Relaxed structures from a DFT study of these cases:
- W on In's site with added H near the interface of amorphous HfO2 on amorphous In3GaZn2O8
- W on In's site near the interface of amorphous HfO2 on amorphous In3GaZn2O8

They can include metastable forms and reference structures, such as a clean host or a free molecule. Learned potentials proposed many of the starting structures, and made any amorphous part.

A periodic cell (Ga10HHf40In29O160WZn20, charge +4), relaxed in r2SCAN:
261
Lattice="11 0 0 0 11 0 0 0 26.6804" pbc="T T T"
O 7.914 0.951 0.005
In 1.728 9.238 0.247
O 4.352 5.723 0.357
O 5.067 0.023 0.528
Ga 0.839 4.078 0.744
O 3.461 8.241 0.763
In 9.642 1.828 0.942
O 10.523 5.399 0.943
Zn 5.027 1.9 1.045
O 0.418 7.789 1.163
O 6.98 5.305 1.437
Zn 6.907 7.383 1.406
O 7.42 9.625 1.472
O 8.856 7.339 1.615
In 9.589 9.409 1.79
In 1.884 0.95 1.914
O 0.575 2.607 1.919
In 4.867 9.491 1.937
O 0.673 10.23 1.888
O 1.944 5.047 1.99
Zn 7.176 0.449 2.081
In 3.647 6.5 2.129
In 8.863 5.266 2.318
O 3.548 2.159 2.382
Zn 5.884 4.126 2.441
Ga 0.712 6.43 2.412
O 9.197 0.433 2.5
O 6.371 2.279 2.486
O 9.117 3.208 2.758
O 5.394 7.599 2.782
O 3.126 10.412 2.913
Zn 2.974 3.775 3.242
O 2.088 7.278 3.386
O 4.571 4.982 3.535
O 5.807 10.72 3.496
In 1.514 9.232 3.61
O 10.497 5.886 3.693
Zn 4.257 0.862 3.758
Zn 7.748 2.301 3.862
In 10.928 3.406 3.943
O 10.239 9.096 3.894
O 7.877 5.652 4.234
O 0.659 1.331 4.283
In 9.962 0.131 4.508
In 5.795 6.577 4.639
In 9.239 7.382 4.655
O 1.789 3.909 4.761
O 8.031 0.669 5.003
O 7.286 8.062 5.077
In 6.654 9.962 5.253
O 3.584 1.53 5.42
O 7.02 3.049 5.536
O 3.861 6.969 5.633
O 9.771 3.688 5.675
O 1.835 9.42 5.66
Ga 8.074 4.605 5.777
In 2.488 5.42 5.959
In 1.563 1.352 6.17
Zn 5.255 3.497 6.197
O 6.232 5.362 6.311
Ga 3.354 8.58 6.324
O 4.728 9.829 6.27
O 10.681 0.107 6.548
O 9.985 7.931 6.552
Ga 4.29 0.542 6.81
Zn 0.344 9.263 6.914
In 7.573 1.481 6.951
O 3.683 4.098 7.065
O 7.298 10.425 7.228
O 8.725 5.366 7.445
O 5.515 1.747 7.469
O 1.065 5.511 7.472
In 10.534 3.999 7.673
O 2.762 0.452 7.84
Ga 9.207 7.084 7.925
O 0.823 2.3 7.951
Zn 6.671 5.961 8.029
O 2.781 8.192 8.044
O 8.993 2.398 8.111
In 10.283 0.648 8.532
Zn 1.418 6.935 8.687
O 7.565 7.519 8.79
O 0.504 9.713 8.899
In 4.244 4.242 8.984
In 6.93 9.61 9.041
O 6.265 4.49 9.22
O 10.488 7.09 9.309
In 2.704 9.863 9.285
Zn 5.36 1.263 9.439
Zn 2.089 1.905 9.381
O 8.956 10.096 9.63
O 4.906 10.344 9.682
O 7.21 1.335 9.765
In 7.96 3.403 9.82
O 10.02 4.261 9.809
O 5.037 7.255 9.906
O 3.974 2.457 9.988
Ga 10.3 8.889 10.148
O 3.241 5.407 10.393
O 10.378 1.15 10.526
O 1.978 7.641 10.567
O 2.323 0.306 10.718
Ga 9.833 5.902 10.795
In 7.074 7.111 11.043
W 3.738 7.157 11.107
O 1.624 2.843 11.171
O 8.04 5.309 11.245
O 6.776 9.166 11.175
In 8.426 0.572 11.258
O 9.181 7.689 11.287
In 10.562 2.972 11.639
H 4.52 3.829 11.6
Ga 5.248 10.09 11.642
O 3.73 8.909 11.749
Zn 0.721 0.291 11.809
O 8.468 2.704 11.822
O 0.021 9.456 11.873
In 3.493 1.654 11.968
In 2.03 4.627 12.084
O 10.959 5.249 12.144
O 5.465 0.868 12.244
O 5.314 6.689 12.395
O 4.065 3.808 12.457
O 2.82 6.462 12.826
In 1.418 8.193 12.789
Zn 7.993 4.231 12.961
O 10.84 1.413 13.129
In 9.21 8.739 13.111
O 8.278 10.655 13.096
Ga 4.904 5.211 13.453
O 2.573 0.816 13.6
O 5.272 9.824 13.654
O 10.763 7.444 13.82
O 1.225 3.85 13.94
O 6.356 4.225 13.882
O 7.75 7.518 13.915
Zn 5.966 8.067 14.036
Hf 6.345 0.449 14.329
O 9.243 4.484 14.397
Hf 10.981 5.509 14.395
Zn 3.43 10.257 14.428
Zn 9.735 0.626 14.644
O 2.379 8.588 14.587
Hf 1.151 1.914 14.738
O 5.184 1.925 15.131
O 4.249 5.326 15.143
O 8.041 0.44 15.447
O 0.452 10.845 15.36
Zn 8.24 6.694 15.584
O 10.414 2.336 15.658
Hf 3.199 7.062 15.652
O 5.004 7.987 15.683
O 1.482 5.961 15.778
Hf 5.801 3.883 15.871
O 2.434 2.302 16.242
O 9.978 5.925 16.214
O 5.769 10.719 16.151
O 3.061 10.645 16.313
O 7.467 2.806 16.401
Hf 9.265 3.816 16.447
O 6.907 5.472 16.416
Hf 1.284 9.752 16.799
Hf 4.293 1.146 16.9
O 7.692 7.972 17.025
Hf 5.863 8.948 17.273
Hf 7.818 0.94 17.389
O 4.561 3.405 17.375
O 2.541 7.889 17.372
O 10.812 8.253 17.402
O 0.157 4.106 17.547
Hf 0.581 6.332 17.656
O 9.523 10.701 17.686
Hf 2.06 3.305 17.926
O 8.66 4.675 18.192
O 5.944 1.281 18.304
O 9.248 2.114 18.251
Hf 7.097 6.02 18.388
O 5.324 7.4 18.445
Hf 9.065 8.82 18.374
O 4.52 9.941 18.543
O 7.249 10.054 18.531
O 1.275 10.703 18.522
O 3.353 1.833 18.694
O 2.166 5.204 18.679
O 0.893 2.173 19.145
Hf 10.479 0.593 19.293
O 5.995 4.786 19.324
Hf 5.235 2.986 19.479
Hf 10.071 3.709 19.457
O 10.686 5.888 19.497
O 8.356 7.213 19.508
Hf 3.637 8.189 19.462
O 1.529 7.758 19.81
O 10.028 9.508 20.023
Hf 5.911 10.735 20.082
Hf 2.501 0.7 20.168
O 6.836 2.407 20.505
O 3.657 6.556 20.645
O 9.811 1.987 20.723
O 8.696 4.528 20.71
Hf 1.55 5.81 20.654
O 4.522 1.059 20.76
O 2.727 9.746 20.787
O 5.084 9.057 20.935
O 0.626 0.214 21.045
O 4.292 3.696 21.149
O 0.481 4.029 21.052
Hf 9.301 6.358 21.179
Hf 0.71 9.09 21.243
O 7.36 10.663 21.397
O 2.295 1.96 21.759
O 0.114 6.986 21.892
Hf 7.514 3.466 21.993
Hf 0.304 2.176 22.119
O 8.03 7.615 22.109
Hf 4.417 5.501 22.237
O 6.43 5.187 22.395
O 2.278 5.654 22.54
Hf 3.908 9.145 22.646
Hf 4.16 2.17 22.686
Hf 8.212 9.527 22.691
O 10.223 9.398 22.822
O 1.969 8.57 22.86
O 4.199 0.046 23.14
O 8.878 5.369 23.085
O 6.207 2.362 23.259
O 8.916 2.614 23.292
O 4.804 7.369 23.291
O 4.043 4.063 23.636
O 0.597 0.687 23.736
O 0.454 3.277 23.836
Hf 7.271 6.574 23.818
Hf 1.358 6.858 23.846
O 7.275 8.634 24.287
O 8.616 10.916 24.285
O 3.225 1.852 24.586
Hf 9.728 4.216 24.565
Hf 7.523 1.71 24.696
Hf 10.514 10.256 24.708
O 6.142 0.184 24.934
O 10.944 5.907 24.934
O 3.748 9.198 24.887
O 5.765 5.795 25.014
O 2.807 6.29 25.075
Hf 4.136 0.126 25.274
Hf 1.181 1.905 25.271
O 0.583 8.495 25.257
O 8.063 3.498 25.522
O 8.423 6.251 25.511
Hf 3.862 4.306 25.608
Hf 4.487 7.365 25.604
Hf 7.287 9.868 26.062
O 10.848 0.579 26.216
O 10.611 3.135 26.209
O 9.299 9.146 26.233
O 5.321 3.14 26.319
O 2.188 3.489 26.318
Zn 6.766 4.677 26.309
Hf 10.046 7.117 26.37
O 2.383 0.294 26.506
O 6.02 8.299 26.58

A periodic cell (Ga10HHf40In29O160WZn20, charge +4), relaxed in r2SCAN:
261
Lattice="11 0 0 0 11 0 0 0 26.6804" pbc="T T T"
O 7.914 0.962 0.002
In 1.722 9.252 0.242
O 4.344 5.746 0.349
O 5.05 0.038 0.532
Ga 0.841 4.087 0.751
O 3.458 8.262 0.753
In 9.639 1.839 0.946
O 10.524 5.409 0.94
Zn 5.008 1.908 1.054
O 0.412 7.801 1.161
O 6.99 5.326 1.423
Zn 6.906 7.405 1.408
O 7.411 9.635 1.465
O 8.857 7.345 1.625
In 9.578 9.411 1.783
In 1.877 0.965 1.925
O 0.566 2.621 1.927
In 4.851 9.508 1.939
O 0.659 10.248 1.876
O 1.94 5.047 2.012
Zn 7.173 0.468 2.071
In 3.644 6.516 2.123
In 8.865 5.26 2.314
O 3.537 2.174 2.397
Zn 5.873 4.131 2.38
Ga 0.716 6.441 2.411
O 9.19 0.43 2.484
O 6.373 2.292 2.485
O 9.113 3.207 2.785
O 5.386 7.618 2.777
O 3.107 10.42 2.937
Zn 2.991 3.796 3.28
O 2.092 7.314 3.357
O 4.584 5 3.485
O 5.796 10.744 3.478
In 1.477 9.246 3.595
O 10.506 5.881 3.691
Zn 4.25 0.881 3.766
Zn 7.703 2.349 3.897
O 10.235 9.102 3.902
In 10.946 3.431 3.955
O 7.893 5.624 4.239
O 0.647 1.332 4.272
In 9.944 0.151 4.483
In 5.817 6.538 4.604
In 9.239 7.371 4.647
O 1.821 3.889 4.818
O 8.014 0.676 4.984
O 7.287 8.057 4.996
In 6.667 9.953 5.209
O 3.525 1.491 5.427
O 7.032 3.054 5.624
O 3.874 6.897 5.611
O 9.794 3.688 5.69
O 1.799 9.321 5.676
Ga 8.093 4.601 5.8
In 2.553 5.319 6.101
Ga 3.382 8.553 6.146
In 1.537 1.329 6.166
O 4.729 9.804 6.18
O 6.268 5.401 6.322
O 10.666 0.083 6.53
Zn 5.346 3.556 6.527
O 9.924 7.901 6.57
Ga 4.262 0.496 6.783
Zn 0.276 9.225 6.89
In 7.592 1.427 6.952
O 7.316 10.363 7.199
O 5.525 1.656 7.433
O 3.77 4.207 7.365
O 8.729 5.326 7.489
O 1.024 5.515 7.487
In 10.529 3.967 7.693
O 2.74 0.351 7.811
O 0.824 2.266 7.95
Ga 9.217 7.039 7.97
O 3.041 8.123 8.004
O 9.003 2.353 8.123
Zn 6.678 5.92 8.074
H 3.853 7.71 8.345
In 10.304 0.613 8.529
O 7.558 7.481 8.835
O 0.532 9.659 8.853
Zn 1.469 6.621 8.964
In 6.973 9.601 9.042
O 6.263 4.351 9.123
In 2.667 9.87 9.338
Zn 5.358 1.218 9.388
Zn 2.086 1.883 9.384
In 4.221 4.311 9.381
O 10.507 7.043 9.36
O 9.001 10.051 9.616
O 7.214 1.227 9.737
O 4.905 10.287 9.676
In 7.948 3.342 9.813
O 9.99 4.244 9.829
O 3.948 2.359 9.909
O 4.957 7.078 9.953
O 2.823 5.617 10.236
Ga 10.34 8.853 10.154
O 10.398 1.112 10.522
O 2.055 7.952 10.465
O 2.373 0.33 10.763
Ga 9.777 5.882 10.829
O 1.588 2.868 11.12
In 7.034 7.102 11.113
In 8.457 0.537 11.25
W 3.669 7.235 11.209
O 6.78 9.159 11.175
O 7.984 5.287 11.255
O 9.164 7.678 11.301
In 10.556 2.953 11.617
Ga 5.295 10.156 11.639
Zn 0.786 0.324 11.83
O 8.463 2.667 11.798
O 3.819 8.934 11.814
O 0.001 9.482 11.877
In 3.598 1.837 11.977
In 2.001 4.624 12.095
O 3.985 3.953 12.203
O 10.924 5.265 12.169
O 5.521 0.907 12.256
O 5.252 6.685 12.46
O 2.67 6.572 12.761
In 1.324 8.299 12.924
Zn 7.99 4.181 12.957
O 10.844 1.415 13.13
In 9.136 8.74 13.112
O 8.26 10.655 13.092
Ga 4.896 5.037 13.335
O 2.617 0.893 13.563
O 5.297 9.851 13.671
O 6.348 4.104 13.858
O 7.692 7.485 13.884
O 10.686 7.477 13.876
O 1.2 3.868 13.956
Zn 5.893 8.029 14.018
Hf 6.367 0.472 14.333
O 9.223 4.468 14.4
Hf 10.948 5.517 14.396
Zn 3.448 10.328 14.409
O 2.423 8.614 14.621
Zn 9.774 0.616 14.667
Hf 1.172 1.937 14.723
O 5.162 1.92 15.137
O 4.263 5.331 15.052
O 0.495 10.819 15.328
O 8.07 0.445 15.436
Zn 8.215 6.692 15.566
O 10.432 2.326 15.664
Hf 3.227 7.043 15.655
O 5.004 8.001 15.701
O 1.471 5.993 15.752
Hf 5.786 3.894 15.855
O 2.435 2.305 16.246
O 9.958 5.917 16.214
O 5.82 10.751 16.182
O 3.091 10.656 16.306
O 7.453 2.803 16.392
Hf 9.26 3.795 16.447
O 6.883 5.48 16.407
Hf 1.321 9.744 16.793
Hf 4.308 1.155 16.912
O 7.7 7.981 17.011
Hf 5.873 8.961 17.277
Hf 7.811 0.931 17.38
O 4.56 3.417 17.373
O 2.564 7.883 17.375
O 10.828 8.256 17.393
O 0.157 4.11 17.542
Hf 0.576 6.328 17.644
O 9.526 10.703 17.674
Hf 2.061 3.307 17.925
O 9.246 2.116 18.238
O 8.651 4.671 18.184
O 5.95 1.292 18.323
Hf 7.097 6.025 18.381
Hf 9.077 8.821 18.361
O 5.338 7.412 18.452
O 4.525 9.952 18.544
O 7.259 10.056 18.54
O 1.286 10.706 18.51
O 3.358 1.847 18.701
O 2.164 5.213 18.665
O 0.894 2.175 19.139
Hf 10.484 0.596 19.28
O 5.993 4.801 19.327
Hf 5.238 3 19.484
Hf 10.066 3.711 19.451
O 10.685 5.895 19.489
O 8.36 7.217 19.498
Hf 3.643 8.195 19.46
O 1.534 7.767 19.81
O 10.033 9.514 20.012
Hf 5.914 10.746 20.084
Hf 2.504 0.708 20.169
O 6.835 2.428 20.516
Hf 1.55 5.818 20.645
O 3.657 6.559 20.638
O 9.813 1.989 20.712
O 8.697 4.534 20.707
O 4.524 1.068 20.765
O 2.731 9.754 20.786
O 5.087 9.067 20.937
O 0.627 0.22 21.037
O 0.481 4.033 21.043
O 4.288 3.707 21.15
Hf 9.301 6.365 21.17
Hf 0.712 9.098 21.237
O 7.363 10.681 21.4
O 2.294 1.967 21.76
O 0.112 6.992 21.886
Hf 7.515 3.484 22.001
Hf 0.301 2.182 22.114
O 8.031 7.622 22.102
Hf 4.413 5.512 22.236
O 6.426 5.203 22.393
O 2.274 5.662 22.533
Hf 3.905 9.16 22.644
Hf 4.16 2.181 22.687
Hf 8.213 9.534 22.684
O 10.224 9.407 22.816
O 1.967 8.58 22.857
O 4.197 0.06 23.142
O 8.873 5.372 23.082
O 6.207 2.376 23.266
O 8.922 2.618 23.288
O 4.797 7.382 23.288
O 4.042 4.074 23.637
O 0.599 0.695 23.733
O 0.454 3.285 23.833
Hf 7.27 6.586 23.813
Hf 1.355 6.867 23.839
O 7.274 8.644 24.278
O 8.614 10.921 24.281
O 3.226 1.866 24.59
Hf 9.731 4.222 24.562
Hf 7.528 1.714 24.693
Hf 10.514 10.264 24.703
O 6.138 0.196 24.938
O 10.941 5.917 24.928
O 3.74 9.212 24.884
O 5.762 5.808 25.007
O 2.802 6.299 25.068
Hf 4.131 0.138 25.276
Hf 1.178 1.915 25.271
O 0.58 8.503 25.253
O 8.062 3.506 25.514
O 8.421 6.262 25.508
Hf 3.856 4.322 25.608
Hf 4.483 7.38 25.599
Hf 7.287 9.873 26.056
O 10.841 0.59 26.209
O 10.609 3.145 26.211
O 9.296 9.15 26.229
O 2.184 3.501 26.32
Zn 6.773 4.698 26.295
O 5.312 3.171 26.351
Hf 10.045 7.124 26.366
O 2.377 0.311 26.509
O 6.02 8.308 26.568

A periodic cell (Ga10HHf40In29O160WZn20, charge +4), relaxed in r2SCAN:
261
Lattice="11 0 0 0 11 0 0 0 26.6804" pbc="T T T"
O 7.916 0.957 0.006
O 4.334 5.74 0.344
In 1.721 9.256 0.257
O 5.063 0.026 0.543
Ga 0.836 4.085 0.749
O 3.46 8.262 0.756
In 9.638 1.831 0.947
O 10.522 5.404 0.934
Zn 5.007 1.903 1.049
O 0.408 7.796 1.156
O 6.973 5.31 1.425
Zn 6.904 7.396 1.4
O 7.425 9.621 1.464
O 8.854 7.335 1.609
In 9.59 9.401 1.795
O 0.559 2.622 1.922
O 0.677 10.229 1.907
In 1.867 0.96 1.968
O 1.925 5.033 2.03
In 4.844 9.505 1.962
Zn 7.174 0.443 2.078
In 3.635 6.505 2.116
In 8.857 5.261 2.304
O 3.535 2.174 2.391
Zn 5.88 4.116 2.414
Ga 0.706 6.444 2.413
O 9.198 0.429 2.496
O 6.352 2.266 2.501
O 9.101 3.203 2.764
O 5.385 7.606 2.764
O 3.125 10.433 2.966
Zn 2.976 3.784 3.283
O 2.092 7.301 3.352
O 4.564 4.991 3.493
O 5.819 10.718 3.503
In 1.513 9.238 3.642
O 10.5 5.87 3.691
Zn 4.3 0.902 3.756
Zn 7.728 2.288 3.879
In 10.935 3.438 3.932
O 10.233 9.088 3.901
O 0.69 1.326 4.237
O 7.877 5.643 4.216
In 9.976 0.144 4.495
In 5.78 6.555 4.598
In 9.226 7.372 4.664
O 1.818 3.822 4.857
O 8.04 0.647 5.009
O 7.26 8.037 5.067
In 6.666 9.947 5.266
O 3.635 1.601 5.423
O 7.011 3.014 5.566
O 3.866 6.92 5.635
O 9.774 3.687 5.659
Ga 8.063 4.569 5.739
O 1.807 9.309 5.702
In 1.586 1.49 6.125
In 2.558 5.333 6.075
O 6.197 5.297 6.24
O 4.71 9.807 6.222
Ga 3.358 8.532 6.323
Zn 5.228 3.445 6.369
O 10.703 0.164 6.518
O 9.903 7.978 6.561
Ga 4.282 0.512 6.772
Zn 0.278 9.293 6.9
In 7.598 1.457 6.966
O 7.295 10.403 7.253
O 5.531 1.686 7.44
O 3.769 4.209 7.353
O 8.678 5.379 7.415
O 1.002 5.547 7.411
In 10.506 4.03 7.666
O 2.745 0.45 7.777
O 0.832 2.353 7.929
Zn 6.637 5.974 7.885
Ga 9.227 7.071 7.95
O 8.988 2.444 8.112
O 2.943 8.154 8.106
In 10.305 0.717 8.505
Zn 1.527 6.791 8.775
O 7.503 7.493 8.75
O 0.456 9.799 8.871
H 4.189 7.629 9.052
In 6.97 9.565 9.079
O 10.56 7.121 9.275
In 2.637 9.924 9.253
Zn 5.338 1.269 9.396
Zn 2.107 1.975 9.351
In 4.173 4.45 9.365
O 6.216 4.885 9.463
O 8.924 10.167 9.673
O 5.001 10.343 9.719
O 7.163 1.546 9.772
O 9.96 4.352 9.787
O 3.954 2.476 9.888
In 7.915 3.545 9.858
O 4.674 7.361 9.899
O 2.741 5.703 10.243
Ga 10.328 8.94 10.176
O 10.368 1.237 10.496
O 1.903 8.095 10.507
O 2.382 0.38 10.696
Ga 9.812 5.99 10.801
In 6.737 6.855 10.818
O 1.556 2.873 11.138
O 9.157 7.73 11.137
In 8.419 0.706 11.21
O 6.738 8.942 11.247
O 8.053 5.361 11.333
W 3.32 7.422 11.385
In 10.532 3.044 11.624
Zn 0.753 0.406 11.714
Ga 5.343 10.119 11.665
O 8.478 2.77 11.843
In 3.6 1.831 11.946
O 3.769 9.06 11.94
O 10.844 9.648 11.921
In 1.984 4.684 12.012
O 5.497 0.892 12.248
O 3.917 3.928 12.245
O 10.904 5.294 12.151
O 5.113 6.652 12.327
O 2.519 6.647 12.83
In 8.692 8.729 12.857
Zn 8.012 4.291 13.007
O 8.052 10.727 12.978
O 10.892 1.437 13.159
Ga 4.869 5.045 13.291
O 2.613 0.917 13.583
In 0.745 9.016 13.668
O 5.342 9.852 13.719
O 6.34 4.149 13.831
O 1.245 4.018 13.944
O 7.551 7.4 13.901
O 10.355 7.539 13.866
Zn 5.765 7.952 13.946
Hf 6.409 0.479 14.303
Hf 10.909 5.657 14.349
O 9.326 4.401 14.395
Zn 3.51 10.358 14.416
Hf 1.259 2.167 14.614
Zn 9.876 0.625 14.725
O 2.479 8.632 14.67
O 4.258 5.354 15.024
O 5.179 1.937 15.114
O 0.36 10.351 15.238
O 8.134 0.411 15.4
Zn 8.208 6.744 15.567
O 10.572 2.248 15.7
O 1.415 6.106 15.725
Hf 3.232 7.037 15.654
O 4.992 8.02 15.704
Hf 5.819 3.904 15.825
O 2.462 2.374 16.217
O 9.929 5.91 16.21
O 5.875 10.794 16.205
O 7.497 2.793 16.332
O 3.059 10.733 16.301
Hf 9.319 3.76 16.43
O 6.877 5.494 16.406
Hf 4.344 1.194 16.895
Hf 1.414 9.656 16.89
O 7.709 7.992 17.024
Hf 7.819 0.905 17.344
Hf 5.883 8.967 17.266
O 4.61 3.414 17.36
O 2.603 7.935 17.397
O 10.842 8.228 17.45
O 0.162 4.1 17.532
Hf 0.524 6.286 17.639
O 9.543 10.7 17.672
Hf 2.068 3.3 17.927
O 9.255 2.108 18.218
O 8.665 4.652 18.151
O 5.974 1.304 18.326
Hf 7.113 6.02 18.375
Hf 9.085 8.823 18.375
O 5.362 7.419 18.456
O 4.539 9.952 18.541
O 7.272 10.063 18.543
O 1.3 10.688 18.544
O 2.158 5.222 18.629
O 3.371 1.856 18.694
O 0.897 2.163 19.129
Hf 10.483 0.594 19.287
O 6.011 4.806 19.334
Hf 5.259 3.006 19.484
Hf 10.056 3.7 19.451
O 10.686 5.886 19.495
O 8.376 7.209 19.498
Hf 3.683 8.198 19.486
O 1.563 7.777 19.84
O 10.036 9.524 20.026
Hf 5.927 10.755 20.078
Hf 2.515 0.717 20.174
O 6.845 2.427 20.527
Hf 1.559 5.823 20.639
O 3.675 6.531 20.621
O 9.813 1.988 20.709
O 8.69 4.533 20.692
O 4.532 1.069 20.765
O 2.746 9.771 20.804
O 5.097 9.067 20.941
O 0.634 0.229 21.045
O 0.487 4.028 21.034
O 4.299 3.704 21.15
Hf 9.306 6.359 21.178
Hf 0.725 9.106 21.246
O 7.366 10.677 21.403
O 2.3 1.973 21.765
O 0.118 6.99 21.884
Hf 7.523 3.488 22.011
Hf 0.306 2.184 22.119
O 8.039 7.618 22.105
Hf 4.418 5.51 22.237
O 6.429 5.202 22.398
O 2.279 5.668 22.524
Hf 4.168 2.181 22.691
Hf 3.913 9.169 22.655
Hf 8.222 9.531 22.685
O 10.233 9.402 22.822
O 1.976 8.583 22.864
O 8.872 5.357 23.075
O 4.205 0.067 23.151
O 6.214 2.377 23.271
O 8.932 2.614 23.289
O 4.802 7.382 23.287
O 4.041 4.072 23.633
O 0.603 0.695 23.741
O 0.462 3.284 23.835
Hf 7.269 6.584 23.816
Hf 1.357 6.868 23.837
O 7.28 8.643 24.276
O 8.62 10.918 24.282
O 3.231 1.868 24.599
Hf 9.736 4.218 24.565
Hf 7.533 1.708 24.696
Hf 10.519 10.259 24.71
O 6.142 0.194 24.945
O 10.941 5.916 24.922
O 3.75 9.214 24.886
O 5.761 5.804 25.009
O 2.805 6.296 25.06
Hf 4.136 0.139 25.289
Hf 1.184 1.908 25.281
O 0.588 8.502 25.257
O 8.063 3.502 25.513
O 8.423 6.254 25.502
Hf 3.855 4.314 25.604
Hf 4.482 7.377 25.601
Hf 7.29 9.867 26.059
O 10.85 0.577 26.222
O 10.609 3.134 26.207
O 9.3 9.146 26.228
O 5.311 3.16 26.342
O 2.18 3.508 26.318
Zn 6.766 4.684 26.297
Hf 10.045 7.123 26.362
O 2.384 0.313 26.525
O 6.027 8.298 26.56
